Relaxed structures: amorphous SiO2/HfO2 with an oxide layer of 75% Pm and 25% Sr

Each slab has the added oxide between SiO2 below and HfO2 above. Learned potentials melted, quenched and relaxed it. DFT then relaxed only its middle, for up to 12 steps.

A slab (Hf24O107Pm6Si24Sr2), relaxed in r2SCAN:
163
Lattice="10.5 0 0 0 10.5 0 0 0 30" pbc="T T F"
O 2.996 5.014 5.374
O 5.246 6.572 5.715
O 5.366 3.873 5.775
Si 4.455 5.193 6.077
O 0.257 4.085 6.338
O 7.318 8.254 6.309
Si 1.819 4.564 6.441
O 7.016 1.911 6.514
O 10.146 8.079 6.663
Si 5.887 7.631 6.799
O 3.101 0.407 6.895
Si 5.922 2.995 7.035
O 2.465 3.141 6.963
O 1.563 6.036 7.105
Si 8.675 8.676 7.147
O 4.772 8.794 7.052
O 8.685 10.321 7.196
Si 8.118 1.306 7.548
Si 0.922 7.451 7.544
O 2.119 8.527 7.481
Si 3.167 1.871 7.643
Si 3.418 9.474 7.628
O 9.255 2.443 7.659
O 4.248 5.209 7.735
O 4.739 2.2 7.791
Si 10.026 3.853 7.792
O 6.521 4.073 8.126
O 9.201 5.213 8.192
O 6.17 6.789 8.173
Si 5.619 5.339 8.645
O 8.483 7.932 8.573
O 0.644 3.569 8.946
O 7.323 1.287 8.962
O 0.328 7.123 9.037
O 2.486 1.594 9.098
Si 9.276 6.598 9.091
O 3.622 9.763 9.231
O 4.421 7.655 10.127
O 5.546 5.315 10.248
Si 7.235 0.3 10.3
O 5.818 10.088 10.397
Si 4.455 9.237 10.47
Si 3.027 2.007 10.636
Si 0.552 3.369 10.56
O 8.712 6.677 10.6
O 8.222 9.473 10.565
O 10.091 2.054 10.9
O 4.545 2.263 10.995
O 2.076 3.268 11.028
Si 5.151 6.633 11.124
Si 7.964 7.978 11.269
O 10.379 4.591 11.37
O 6.466 7.492 11.546
O 2.398 0.823 11.642
O 7.586 1.278 11.561
O 3.882 9.345 11.977
Si 9.04 1.836 12.163
Sr 0.412 9.579 12.239
O 4.146 6.2 12.276
O 8.526 3.313 12.678
O 8.699 8.229 12.685
Si 3.302 0.128 12.841
Si 9.853 4.339 12.924
Pm 5.864 2.745 12.988
O 9.703 0.847 13.219
O 9.339 5.78 13.392
O 4.442 0.998 13.526
O 0.358 3.542 13.83
Si 4.38 5.885 13.864
Si 9.233 7.27 13.925
O 2.207 10.101 13.913
O 4.559 4.296 14.097
O 5.797 6.666 14.111
O 0.137 7.966 14.2
O 3.214 6.405 14.843
O 6.729 1.859 14.88
O 7.449 4.813 15.068
O 8.11 7.357 15.127
Pm 0.711 1.649 15.168
Si 6.813 6.247 15.31
Pm 1.874 8.273 15.577
O 2.665 2.403 15.797
Pm 4.702 1.22 15.896
Pm 3.263 4.446 16.379
Pm 7.697 3.18 16.474
Sr 7.964 9.432 16.512
O 0.439 9.917 16.516
O 10.011 2.716 16.673
O 5.996 6.417 16.669
O 5.608 9.866 16.728
O 5.234 3.159 16.839
O 1.283 6.889 17.092
O 1.519 4.464 18.286
O 9.288 0.966 18.432
O 1.389 1.227 18.447
O 6.719 1.293 18.379
O 9.427 4.696 18.437
O 6.914 8.227 18.438
O 4.171 1.119 18.494
O 6.784 4.529 18.464
O 4.181 4.789 18.53
O 4.295 8.092 18.51
O 9.666 8.137 18.454
Hf 0.196 10.031 18.531
Hf 0.204 2.884 18.633
Hf 0.253 6.255 18.619
Hf 5.676 6.436 18.685
Hf 5.521 9.877 18.73
Hf 5.486 2.912 18.879
O 1.81 9.612 19.702
O 1.772 6.479 19.948
Hf 2.799 1.122 19.962
Hf 8.066 1.147 20.036
Hf 2.818 4.619 20.02
Hf 8.133 4.639 20.035
Hf 8.257 8.167 20.012
Hf 3.075 8.076 20.09
O 1.724 2.896 20.237
O 7.047 6.412 20.176
O 6.995 9.926 20.211
O 6.969 2.897 20.353
O 9.518 2.872 20.36
O 4.199 2.904 20.457
O 4.321 6.378 20.501
O 9.555 6.386 20.458
O 4.234 9.888 20.481
O 9.562 9.888 20.457
O 3.124 1.149 22.142
O 8.375 1.149 22.131
O 3.126 4.628 22.14
O 8.376 4.627 22.132
O 3.138 8.138 22.137
O 8.389 8.138 22.127
O 0.405 1.14 22.337
O 5.653 1.14 22.336
O 0.406 4.633 22.338
O 5.654 4.633 22.336
O 0.416 8.136 22.328
O 5.664 8.137 22.324
Hf 4.537 2.887 22.627
Hf 9.789 2.886 22.621
Hf 4.549 6.386 22.618
Hf 9.802 6.384 22.614
Hf 4.549 9.887 22.62
Hf 9.801 9.887 22.612
Hf 1.879 1.137 23.728
Hf 7.132 1.138 23.72
Hf 1.881 4.633 23.727
Hf 7.132 4.633 23.72
Hf 1.887 8.135 23.721
Hf 7.139 8.136 23.712
O 3.175 2.888 24.109
O 5.984 2.888 24.149
O 8.426 2.888 24.1
O 0.742 6.389 24.145
O 3.183 6.385 24.091
O 5.994 6.391 24.141
O 8.434 6.385 24.082
O 0.741 9.883 24.143
O 3.183 9.889 24.092
O 5.995 9.884 24.142
O 8.434 9.889 24.081
O 0.731 2.886 24.15

A slab (Hf24O107Pm6Si24Sr2), relaxed in r2SCAN:
163
Lattice="10.5 0 0 0 10.5 0 0 0 29" pbc="T T F"
O 10.183 8.895 5
O 0.717 1.18 5.224
O 10.373 3.712 5.349
O 9.416 6.224 5.272
O 7.665 4.291 5.621
O 4.187 0.811 5.718
Si 0.645 10.102 5.696
O 5.076 3.48 5.763
Si 9.2 7.764 5.766
O 7.568 8.087 5.82
O 2.51 2.918 5.9
Si 9.216 4.729 5.925
O 2.205 9.547 5.851
Si 0.905 2.618 6.026
O 4.89 8.663 6.173
Si 3.995 2.358 6.292
O 5.842 6.102 6.331
Si 6.223 4.49 6.369
Si 3.746 9.859 6.392
Si 6.169 7.696 6.629
O 10.27 10.38 7.029
O 9.73 7.758 7.301
O 0.59 2.769 7.646
O 9.373 4.705 7.555
O 4.166 2.169 7.913
O 6.368 3.982 7.897
Si 9.988 9.17 8.043
O 3.679 10.112 8.012
O 6.127 0.39 8.194
O 6.428 7.874 8.253
Si 10.389 3.931 8.568
Si 4.596 0.791 8.675
O 0.977 9.071 8.663
O 8.571 9.499 8.72
Si 7.492 0.185 9.09
O 8.179 1.649 9.059
O 0.931 4.997 9.166
O 2.478 6.925 9.393
Si 6.192 4.276 9.466
O 3.226 4.065 9.69
O 5.71 5.785 9.73
Si 6.41 7.25 9.73
O 10.008 3.146 9.933
Si 1.414 8.074 9.92
Si 2.291 5.383 9.954
O 4.022 1.166 10.147
O 7.683 4.13 10.076
Si 8.499 2.753 10.192
O 7.892 7.193 10.339
O 5.426 3.191 10.391
O 0.032 7.289 10.373
Si 3.828 2.815 10.607
O 5.453 8.182 10.637
O 7.033 0.007 10.653
O 1.925 8.876 11.209
Si 9.214 6.885 11.252
O 2.469 5.649 11.566
O 8.189 2.17 11.679
O 2.939 2.573 11.9
Si 7.327 0.828 12.018
O 9.204 5.508 11.989
Si 5.263 8.287 12.229
Pm 2.308 0.339 12.376
O 9.316 8.065 12.452
O 4.542 9.698 12.609
O 4.779 4.575 12.844
Si 3.619 5.652 12.796
O 4.26 7.179 12.785
O 6.027 1.246 12.863
O 6.733 8.227 12.941
Sr 7.272 4.359 12.986
O 8.27 10.439 12.963
Si 8.203 8.845 13.332
Pm 1.228 7.476 13.469
Si 5.046 0.277 13.797
O 1.19 9.683 13.893
O 2.635 5.642 14.066
O 3.665 0.948 14.178
Sr 3.328 3.319 14.681
O 8.544 8.877 14.884
O 5.775 10.032 14.994
O 7.509 5.407 15.075
O 1.246 1.839 15.193
O 0.081 6.537 15.173
O 6.861 2.505 15.305
O 2.447 7.989 15.655
Pm 7.683 0.508 15.986
Pm 1.504 10.114 16.102
Pm 8.56 7.131 16.316
Hf 6.759 4.145 16.392
O 4.753 4.088 16.648
Hf 1.382 6.538 16.641
O 1.845 4.44 16.698
Pm 4.711 8.22 16.666
Hf 0.644 2.773 16.756
O 9.175 3.527 16.779
O 6.934 9.045 17.116
O 10.243 0.787 17.326
O 6.608 6.246 17.301
O 0.14 8.118 17.444
O 3.386 6.44 17.591
O 3.502 9.959 17.61
O 2.558 2.179 17.748
O 6.972 0.928 18.109
O 10.281 5.756 18.055
Hf 3.428 4.088 18.172
O 7.032 3.949 18.504
Hf 9.196 4.008 18.717
O 0.362 2.919 18.869
Hf 6.891 9.448 19.031
Hf 3.384 0.849 19.071
O 8.172 7.792 19.104
O 5.346 7.908 19.135
O 4.571 2.618 19.21
Hf 6.683 6.175 19.248
Hf 10.184 7.271 19.333
Hf 10.179 1.061 19.355
Hf 3.308 6.929 19.533
Hf 6.545 2.149 19.553
O 2.273 5.14 19.609
O 1.58 7.827 19.664
O 1.555 0.295 19.805
O 8.588 2.409 19.808
O 4.943 5.332 19.825
O 5.257 0.118 19.871
O 8.647 10.257 19.881
O 8.588 5.486 19.953
O 3.344 1.27 21.51
O 6.844 1.268 21.511
O 10.35 1.272 21.512
O 3.343 6.52 21.509
O 6.847 6.516 21.507
O 10.355 6.522 21.51
O 3.341 3.992 21.707
O 6.843 3.99 21.704
O 10.344 3.993 21.704
O 3.345 9.243 21.71
O 6.844 9.24 21.704
O 10.346 9.243 21.709
Hf 1.593 5.109 21.993
Hf 5.092 5.104 21.989
Hf 8.593 5.105 21.991
Hf 1.595 10.358 21.997
Hf 5.094 10.356 21.995
Hf 8.594 10.354 21.996
Hf 3.34 2.519 23.096
Hf 6.841 2.518 23.095
Hf 10.344 2.522 23.096
Hf 3.345 7.768 23.096
Hf 6.844 7.766 23.093
Hf 10.347 7.771 23.098
O 1.594 1.228 23.469
O 5.092 1.223 23.469
O 8.59 1.223 23.467
O 1.59 3.67 23.522
O 5.092 3.664 23.517
O 8.592 3.665 23.518
O 1.594 6.476 23.469
O 5.095 6.471 23.462
O 8.595 6.473 23.462
O 1.596 8.918 23.526
O 5.096 8.913 23.521
O 8.592 8.915 23.521

A slab (Hf24O107Pm6Si24Sr2), relaxed in r2SCAN:
163
Lattice="10.5 0 0 0 10.5 0 0 0 29" pbc="T T F"
O 1.71 0.561 5.105
O 2.025 3.406 5.233
O 8.828 3.955 5.544
O 2.77 6.049 5.495
O 9.518 6.581 5.485
O 4.935 7.755 5.608
O 2.35 8.626 5.613
O 10.242 9.147 5.579
Si 1.447 2 5.826
O 10.325 1.927 5.949
Si 1.227 9.735 5.948
O 7.623 1.511 6.054
Si 3.375 7.465 6.063
Si 2.111 4.739 6.209
O 7.717 8.217 6.16
Si 8.882 2.516 6.321
Si 9.522 5.212 6.328
Si 9.323 7.994 6.267
Si 6.15 8.318 6.58
O 0.576 4.932 6.707
O 5.924 9.937 6.672
Si 6.875 0.625 7.22
O 2.175 1.933 7.283
O 3.033 4.495 7.504
O 1.116 10.161 7.538
O 8.635 5.38 7.695
O 3.365 7.484 7.689
O 9.944 7.774 7.773
O 8.842 2.826 7.919
O 5.944 7.46 7.959
O 8.086 10.448 8.065
O 5.98 1.523 8.212
Si 1.67 0.915 8.436
Si 8.258 4.146 8.67
Si 4.543 7.228 8.778
O 6.67 3.954 8.894
O 1.493 6.125 8.968
Si 0.504 7.329 9.033
Si 3.189 4.548 9.095
O 0.2 1.106 9.193
O 2.896 0.301 9.294
Si 9.177 0.395 9.268
Si 5.718 2.694 9.307
O 4.248 3.287 9.356
O 4.269 5.825 9.576
O 1.428 8.593 9.689
O 4.154 8.397 9.929
O 2.002 3.923 10.004
O 8.887 4.336 10.137
Si 2.781 9.357 10.074
O 9.257 9.542 10.127
O 8.416 1.465 10.197
O 9.928 7.083 10.292
O 7.257 7.69 10.726
O 6.025 2.107 10.829
Si 8.778 8.152 10.833
Si 7.47 1.658 11.479
Si 1.751 3.615 11.562
O 2.652 9.877 11.617
Si 9.152 4.028 11.711
O 0.164 3.402 11.826
Pm 5.582 6.791 11.834
O 2.484 2.172 11.873
O 8.086 2.933 12.279
O 9.209 8.286 12.38
O 7.481 0.375 12.453
O 2.334 4.827 12.469
Si 2.544 0.7 12.556
O 9.091 5.345 12.612
Pm 0.415 6.508 12.597
O 4.814 8.271 13.189
O 3.895 0.789 13.477
O 1.339 0.513 13.619
O 5.948 5.431 13.564
Pm 9.721 10.071 13.606
Sr 4.269 3.525 13.879
Pm 5.813 10.152 13.878
O 0.537 8.098 14.158
O 5.954 1.881 14.847
Sr 3.152 7.545 15.056
O 8.473 1.08 15.282
O 1.2 5.926 15.332
Hf 6.617 5.575 15.427
O 8.882 9.075 15.444
Pm 2.793 0.78 15.572
O 2.431 3.065 15.638
Si 7.269 2.135 15.734
O 7.644 3.703 15.932
O 8.569 6.241 15.896
Hf 10.205 7.463 15.932
O 4.91 4.61 15.963
O 5.651 7.329 16.015
O 4.725 9.682 15.98
O 1.748 9.272 16.284
Hf 1.6 4.497 16.712
Si 5.465 8.624 16.976
Hf 8.63 10.331 16.993
O 7.08 1.391 17.238
O 10.324 3.728 17.198
O 6.915 9.2 17.54
O 3.101 5.884 17.56
O 10.491 6.224 17.603
O 10.27 0.813 17.657
Hf 8.717 4.915 17.693
O 6.717 5.442 17.699
O 9.979 8.739 17.707
O 2.978 0.585 17.777
Hf 4.903 4.804 17.962
Hf 1.246 9.948 18.087
O 4.813 8.272 18.459
O 2.221 3.285 18.571
O 5.044 2.96 18.743
O 8.264 3.194 18.953
Hf 6.783 1.933 19.201
Pm 0.032 2.552 19.154
Hf 3.344 1.786 19.263
Hf 3.069 6.971 19.292
Hf 10.203 7.255 19.314
O 1.602 8.414 19.288
O 7.933 0.281 19.593
O 8.91 5.675 19.584
Hf 6.761 8.989 19.615
O 8.433 8.229 19.716
O 5.123 0.541 19.8
O 1.514 0.775 19.795
O 4.683 5.787 19.758
O 1.438 5.924 19.839
O 3.2 1.861 21.413
O 6.7 1.869 21.418
O 10.194 1.865 21.407
O 3.208 7.11 21.408
O 6.715 7.117 21.412
O 10.199 7.111 21.403
O 3.205 4.583 21.608
O 6.704 4.589 21.615
O 10.204 4.583 21.604
O 3.207 9.835 21.6
O 6.705 9.838 21.607
O 10.201 9.838 21.597
Hf 1.452 0.45 21.886
Hf 4.955 0.453 21.898
Hf 8.453 0.457 21.892
Hf 1.454 5.696 21.89
Hf 4.955 5.701 21.897
Hf 8.457 5.704 21.894
Hf 3.2 3.112 23
Hf 6.702 3.119 23.004
Hf 10.2 3.113 22.996
Hf 3.206 8.364 22.991
Hf 6.71 8.366 22.997
Hf 10.205 8.365 22.986
O 1.445 1.816 23.361
O 4.948 1.819 23.374
O 8.453 1.823 23.37
O 1.452 4.259 23.424
O 4.949 4.262 23.428
O 8.454 4.267 23.425
O 1.454 7.068 23.356
O 4.96 7.069 23.367
O 8.464 7.073 23.369
O 1.456 9.51 23.411
O 4.955 9.51 23.421
O 8.458 9.516 23.418

A slab (Hf24O107Pm6Si24Sr2), relaxed in r2SCAN:
163
Lattice="10.5 0 0 0 10.5 0 0 0 29" pbc="T T F"
O 8.546 9.016 5.028
O 9.991 1.163 5.225
O 8.214 6.169 5.258
O 1.482 3.083 5.653
O 9.409 3.753 5.671
Si 7.879 7.685 5.792
Si 9.007 10.452 5.78
O 6.736 4.058 5.854
O 2.165 5.665 5.937
O 6.249 7.796 5.947
O 7.59 0.715 5.996
Si 10.462 2.546 6.014
Si 8.198 4.75 6.101
O 3.49 7.952 6.24
O 4.088 3.887 6.274
Si 2.477 4.132 6.421
O 5.176 10.099 6.463
Si 4.969 8.501 6.685
Si 2.273 7.023 6.835
Si 5.566 3.624 6.902
O 0.841 7.789 6.884
Si 6.334 0.602 7.015
O 9.816 9.944 7.105
O 5.664 2.043 7.215
O 8.616 7.689 7.229
O 10.492 2.224 7.597
Si 10.016 8.405 7.606
O 8.33 4.993 7.718
O 2.137 4.033 8.006
O 5.89 4.426 8.301
O 4.992 8.235 8.274
O 6.987 0.029 8.38
O 2.608 6.528 8.36
Si 7.31 4.896 8.982
Si 10.475 1.716 9.128
Si 2.475 5.124 9.16
O 10.112 8.189 9.174
O 0.918 0.478 9.516
O 8.939 1.407 9.485
Si 4.038 8.892 9.451
O 2.418 9.004 9.463
O 4.495 10.443 9.711
Si 7.697 0.446 9.768
O 7.056 6.276 9.843
O 0.494 2.868 10.111
O 8.009 3.932 10.079
O 3.663 4.475 10.072
O 1.238 5.348 10.191
O 8.257 9.604 10.484
O 6.572 1.183 10.65
Si 9.515 8.597 10.61
Si 1.589 9.927 10.575
O 4.329 7.909 10.706
Si 5.055 0.747 11.016
Si 0.82 4.066 11.095
O 0.321 9.18 11.343
O 4.273 2.138 11.391
Si 7.464 6.664 11.373
O 8.948 7.309 11.408
Si 3.756 3.705 11.532
Si 8.42 3.991 11.656
O 2.466 10.365 11.836
O 9.982 4.43 11.905
O 2.127 3.735 12.046
O 6.449 7.66 12.142
Si 4.978 8.392 12.076
O 5.246 10.023 12.13
O 7.558 5.282 12.271
O 8.083 2.624 12.364
O 4.567 4.568 12.594
O 4.213 8.024 13.43
Sr 2.775 5.804 13.929
O 7.668 0.147 14.084
Pm 2.512 9.806 14.129
Hf 8.177 2.001 14.236
Pm 6.043 5.158 14.475
O 9.554 3.412 14.601
Pm 6.185 9.241 14.664
O 1.578 7.771 14.849
O 4.42 0.076 14.88
O 6.651 2.976 14.969
O 6.839 7.114 15.156
O 2.163 1.486 15.415
O 9.862 0.936 15.506
O 4.154 4.472 15.461
O 1.257 4.658 15.506
Hf 0.626 2.734 15.569
Pm 10.271 6.618 15.603
Pm 4.584 2.204 15.749
O 9.383 8.704 15.801
Si 9.86 10.09 16.416
O 0.778 9.93 17.299
O 0.814 2.674 17.543
Sr 7.405 7.966 17.497
O 6.12 10.238 17.491
Pm 2.364 4.75 17.583
O 8.875 5.96 17.625
O 0.874 6.69 17.57
O 3.473 2.61 17.742
O 6.108 2.822 17.745
O 6.107 5.921 17.681
O 8.834 10.299 17.696
O 3.532 6.694 17.769
O 3.326 9.896 17.779
O 8.648 2.829 17.895
Hf 2.151 1.075 18.076
Hf 2.235 8.171 18.125
Hf 7.31 1.188 18.276
Hf 7.391 4.519 18.256
Hf 10.097 2.91 19.317
O 0.677 4.625 19.279
Hf 4.898 6.348 19.285
Hf 10.07 6.362 19.253
O 5.858 8.136 19.341
Hf 4.842 9.843 19.266
Hf 4.755 2.89 19.389
Hf 9.979 9.818 19.428
O 0.691 1.059 19.47
O 0.766 8.245 19.511
O 5.927 1.104 19.704
O 3.521 4.602 19.683
O 8.765 8.127 19.696
O 3.371 1.117 19.761
O 8.649 1.072 19.85
O 6.041 4.515 19.752
O 8.716 4.633 19.83
O 3.385 8.203 19.805
O 4.587 2.866 21.446
O 4.589 6.365 21.445
O 4.589 9.862 21.445
O 9.838 2.868 21.453
O 9.84 6.364 21.452
O 9.841 9.865 21.453
O 2.059 2.869 21.641
O 7.312 2.871 21.645
O 2.062 6.368 21.643
O 7.314 6.371 21.646
O 2.061 9.87 21.644
O 7.313 9.872 21.644
Hf 3.175 1.12 21.929
Hf 8.427 1.12 21.936
Hf 3.176 4.619 21.929
Hf 8.428 4.62 21.938
Hf 3.177 8.119 21.93
Hf 8.429 8.12 21.937
Hf 0.593 2.869 23.035
Hf 5.84 2.869 23.03
Hf 0.592 6.368 23.035
Hf 5.84 6.369 23.031
Hf 0.593 9.869 23.036
Hf 5.84 9.868 23.03
O 4.545 1.117 23.4
O 9.797 1.121 23.409
O 4.547 4.62 23.401
O 9.798 4.621 23.412
O 4.547 8.117 23.402
O 9.799 8.116 23.41
O 1.738 1.12 23.457
O 6.986 1.119 23.458
O 1.74 4.618 23.456
O 6.987 4.619 23.458
O 1.739 8.12 23.456
O 6.987 8.121 23.457

A slab (Hf24O107Pm6Si24Sr2), relaxed in r2SCAN:
163
Lattice="10.5 0 0 0 10.5 0 0 0 29" pbc="T T F"
O 1.194 2.421 5.207
O 9.444 0.815 5.567
O 3.773 2.955 5.633
O 1.853 4.984 5.59
O 1.628 7.661 5.685
O 5.391 8.342 5.841
Si 2.246 3.444 5.925
O 3.962 6.274 5.911
O 7.312 9.922 5.866
O 5.031 0.62 5.981
Si 0.433 1.247 6.029
O 1.341 10.381 5.986
O 9.752 8.802 6.156
Si 2.404 6.354 6.28
O 6.418 5.698 6.412
Si 0.856 8.887 6.424
Si 8.786 10.09 6.419
Si 4.861 2.137 6.54
Si 5.823 9.786 6.455
O 6.269 3.005 6.552
Si 5.295 6.881 6.555
Si 6.443 4.4 7.404
O 0.125 1.775 7.533
O 2.088 3.343 7.524
O 2.34 6.485 7.909
O 1.108 8.76 8.021
O 8.699 10.322 8.034
O 4.353 1.982 8.091
O 5.719 9.681 8.084
O 5.27 7.155 8.157
O 5.158 4.375 8.4
O 7.704 4.504 8.435
Si 0.986 2.712 8.513
Si 1.553 7.498 8.923
Si 5.941 8.342 9.012
Si 4.768 3.055 9.248
O 0.121 3.906 9.16
O 7.54 8.318 9.35
O 0.262 6.642 9.508
Si 8.172 9.887 9.499
O 1.75 1.749 9.59
O 6.21 2.79 9.916
Si 7.468 3.786 9.983
O 2.592 7.832 10.05
O 6.933 0.248 10.148
Si 0.416 5.149 10.206
O 5.069 8.904 10.254
O 3.72 3.512 10.382
O 4.305 1.023 10.521
O 9.36 9.805 10.542
Si 2.676 1.186 10.822
Si 5.48 10.387 10.798
O 8.412 2.774 10.932
O 1.855 5.105 10.886
O 7.322 5.068 11.009
O 2.299 10.13 11.105
O 4.428 5.949 11.251
Si 3.364 4.748 11.395
O 9.813 5.268 11.396
Si 2.411 8.544 11.489
Pm 9.318 7.845 11.675
O 2.101 1.92 12.136
O 6.425 7.637 12.111
O 0.978 8.2 12.099
Si 8.387 5.114 12.249
Si 4.932 7.078 12.35
O 3.671 8.176 12.402
O 5.634 10.247 12.395
Sr 0.241 0.165 12.454
Si 8.032 2.414 12.547
O 6.472 2.091 12.894
O 3.329 4.336 12.949
O 8.287 3.877 13.243
O 9.02 1.449 13.29
O 8.496 6.332 13.286
Si 5.571 0.896 13.554
O 9.204 8.981 13.605
O 4.071 1.332 13.922
Hf 2.522 2.859 13.929
O 4.954 6.567 13.874
Pm 6.944 8.386 14.266
O 0.749 3.581 14.434
O 0.829 0.094 14.83
O 6.06 0.099 14.88
Pm 9.748 5.563 15.238
O 0.691 7.233 15.372
Pm 10 1.902 15.472
Hf 10.254 8.98 15.459
O 3.139 2.741 15.841
Pm 3.939 6.574 15.84
O 8.551 7.726 15.854
O 5.972 7.49 16.131
Pm 4.067 0.331 16.209
O 8.664 3.623 16.161
O 8.813 0.039 16.275
O 3.185 8.656 16.301
O 2.368 5.251 17.202
O 0.831 2.325 17.458
Hf 7.416 7.303 17.471
O 0.544 9.151 17.536
O 8.822 5.843 17.59
O 5.949 9.627 17.569
Hf 2.608 3.349 17.711
O 6.236 5.445 17.68
Hf 7.654 0.213 17.831
O 6.805 2.129 17.825
Hf 7.8 4.023 17.871
O 3.965 1.693 18.054
Hf 2.37 8.369 18.113
O 8.393 8.804 18.54
O 4.003 7.194 18.671
O 3.419 9.772 18.87
Sr 0.272 5.566 18.968
O 9.116 0.679 19.132
O 9.218 3.591 19.128
O 4.072 3.958 19.105
Hf 0.084 2.148 19.322
Hf 5.364 2.261 19.298
Hf 5.128 5.614 19.334
Hf 5.191 9.07 19.326
Hf 10.201 9.399 19.351
O 1.459 3.624 19.711
O 6.397 7.367 19.685
O 1.119 7.72 19.685
O 1.061 0.363 19.836
O 6.233 0.369 19.798
O 6.516 3.956 19.801
O 5.246 2.153 21.441
O 10.496 2.155 21.439
O 5.245 5.656 21.44
O 10.495 5.656 21.438
O 5.245 9.154 21.438
O 10.495 9.157 21.438
O 2.524 2.147 21.636
O 7.773 2.149 21.636
O 2.523 5.646 21.635
O 7.774 5.647 21.637
O 2.523 9.147 21.635
O 7.773 9.147 21.634
Hf 1.41 0.398 21.924
Hf 6.66 0.397 21.923
Hf 1.411 3.897 21.923
Hf 6.661 3.899 21.925
Hf 1.411 7.398 21.921
Hf 6.661 7.398 21.924
Hf 3.996 2.147 23.025
Hf 9.247 2.148 23.025
Hf 3.996 5.647 23.024
Hf 9.247 5.648 23.023
Hf 3.997 9.146 23.023
Hf 9.247 9.147 23.024
O 0.042 0.402 23.397
O 2.851 0.396 23.449
O 5.292 0.399 23.395
O 8.101 0.398 23.448
O 0.042 3.903 23.394
O 2.85 3.896 23.45
O 5.291 3.902 23.396
O 0.042 7.403 23.394
O 2.851 7.396 23.448
O 5.292 7.402 23.396
O 8.102 7.397 23.449
O 8.101 3.897 23.452

A slab (Hf24O107Pm6Si24Sr2), relaxed in r2SCAN:
163
Lattice="10.5 0 0 0 10.5 0 0 0 29" pbc="T T F"
O 4.05 3.231 5.093
O 6.595 4.036 5.166
O 1.349 4.02 5.346
O 7.47 6.649 5.356
O 6.12 1.372 5.503
O 5.039 7.69 5.511
O 3.249 5.728 5.576
Si 5.555 2.891 5.678
O 6.96 9.418 5.713
Si 2.902 4.169 5.826
O 9.084 4.483 5.764
Si 7.578 5.099 5.93
Si 6.583 7.89 5.992
O 8.576 0.774 6.184
Si 0.034 3.964 6.33
Si 3.808 7.034 6.34
Si 7.029 0.372 6.439
O 2.605 8.134 6.45
O 0.008 2.388 6.718
O 0.534 10.145 6.682
Si 9.966 0.881 6.994
O 5.448 2.96 7.284
Si 1.488 8.949 7.336
O 2.979 3.756 7.417
O 0.316 5.029 7.521
O 6.995 5.216 7.465
O 6.71 7.757 7.617
O 4.504 6.445 7.714
O 0.514 7.755 7.891
O 6.599 0.377 8.063
Si 4.164 3.02 8.241
Si 6.077 6.374 8.184
O 2.411 9.719 8.421
O 9.461 0.794 8.524
Si 0.559 6.25 8.532
O 3.743 1.508 8.649
Si 7.869 0.792 9.054
Si 2.575 0.588 9.311
O 2 6.145 9.292
O 1.289 1.533 9.399
O 7.443 2.3 9.472
O 4.921 3.432 9.692
O 9.907 6.286 9.669
O 6.113 6.326 9.786
O 7.704 10.195 10.256
Si 6.106 2.535 10.418
O 5.462 8.73 10.651
O 2.949 0.111 10.808
O 5.622 1.027 10.837
Si 2.294 6.696 10.827
Pm 0.752 3.034 10.874
O 3.858 6.513 11.124
Si 5.408 7.113 11.06
O 1.932 8.238 11.13
Si 6.268 10.051 11.171
Si 9.945 6.074 11.295
O 9.332 4.552 11.405
O 1.09 5.811 11.603
O 9.351 2.072 11.726
O 6.828 3.317 11.68
Sr 9.471 9.755 11.873
Si 2.533 9.557 11.975
Si 8.436 3.342 12.143
O 9.256 7.191 12.166
O 2.178 3.047 12.449
O 6.152 6.81 12.425
O 6.742 9.88 12.7
O 1.18 10.07 12.74
O 3.729 9.328 12.991
O 4.678 2.057 13.318
Si 3.218 2.72 13.649
O 8.361 3.736 13.681
Pm 7.586 7.543 13.977
O 9.302 9.318 14.2
Pm 5.044 0.014 14.428
Pm 6.126 3.666 14.385
O 3.605 4.095 14.445
O 2.381 1.552 14.491
Hf 0.686 10.435 14.717
O 9.796 1.317 14.77
Sr 0 3.565 14.961
O 6.856 5.794 15.278
O 6.915 1.536 15.44
O 6.835 9.178 15.597
Hf 8.447 0.035 15.695
O 2.468 10.023 15.786
O 4.287 1.641 16.131
O 1.225 5.304 16.24
Si 2.754 1.111 16.272
Pm 3.549 5.337 16.447
O 10.314 9.829 16.452
O 1.388 2.039 16.567
O 5.584 3.941 16.624
O 9.136 5.233 16.692
Hf 6.095 1.993 17.337
Hf 7.044 5.502 17.252
O 5.506 7.121 17.318
Si 0.09 5.453 17.376
O 5.349 0.024 17.704
O 7.952 0.188 17.703
O 2.964 7.155 17.79
Hf 6.477 8.797 17.829
O 7.973 7.36 17.867
Pm 1.497 8.875 17.875
O 2.697 0.641 17.987
O 7.604 3.443 17.95
O 3.045 3.784 17.998
O 0.177 6.815 18.251
Hf 1.546 2.483 18.511
O 0.213 4.169 18.452
O 5.407 5.372 19.076
O 10.283 1.785 19.176
O 5.191 2.089 19.177
Hf 4.145 0.15 19.421
Hf 8.936 3.53 19.427
Hf 4.129 7.087 19.369
O 10.315 9.161 19.374
Hf 9.025 0.205 19.474
Hf 9.16 7.42 19.476
O 5.259 8.814 19.474
Hf 4.23 3.865 19.607
O 8.36 5.466 19.85
O 7.846 9.002 19.922
O 2.79 9.065 19.867
O 7.914 1.892 20.055
O 2.756 2.05 20.051
O 2.962 5.485 20.068
O 3.957 0.231 21.621
O 9.205 0.231 21.615
O 3.954 3.727 21.622
O 9.204 3.728 21.617
O 3.952 7.225 21.616
O 9.201 7.226 21.61
O 1.427 0.23 21.815
O 6.674 0.226 21.812
O 1.424 3.728 21.816
O 6.673 3.725 21.814
O 1.421 7.228 21.805
O 6.672 7.227 21.804
Hf 2.541 1.979 22.106
Hf 7.79 1.977 22.099
Hf 2.538 5.479 22.1
Hf 7.788 5.477 22.093
Hf 2.538 8.977 22.097
Hf 7.788 8.976 22.092
Hf 5.202 0.224 23.206
Hf 10.451 0.226 23.203
Hf 5.202 3.726 23.207
Hf 10.449 3.728 23.205
Hf 5.201 7.225 23.2
Hf 10.449 7.227 23.197
O 1.095 1.978 23.629
O 3.903 1.98 23.586
O 6.346 1.974 23.626
O 9.152 1.979 23.577
O 1.093 5.48 23.623
O 3.902 5.48 23.577
O 6.346 5.478 23.621
O 9.151 5.482 23.573
O 1.095 8.974 23.622
O 3.904 8.975 23.572
O 6.347 8.973 23.622
O 9.153 8.978 23.567
